Relaxed crystal structures

CuBCl4 (P-42c), relaxed in r2SCAN+rVV10:
{"group": "P-42c", "cell": {"a": 5.247, "c": 9.127}, "sites": [["Cu", "2e", 0, 0, 0], ["B", "2b", 0.5, 0, 0.25], ["Cl", "8n", 0.214, 0.2995, 0.6353]]}

CuInCl4 (P-42c), relaxed in r2SCAN+rVV10:
{"group": "P-42c", "cell": {"a": 5.286, "c": 10.785}, "sites": [["Cu", "2e", 0, 0, 0], ["In", "2b", 0.5, 0, 0.25], ["Cl", "8n", 0.2635, 0.2429, 0.6213]]}

CuAlBr4 (P-42c), relaxed in r2SCAN:
{"group": "P-42c", "cell": {"a": 5.774, "c": 10.547}, "sites": [["Cu", "2e", 0, 0, 0], ["Al", "2b", 0.5, 0, 0.25], ["Br", "8n", 0.2375, 0.2678, 0.6259]]}
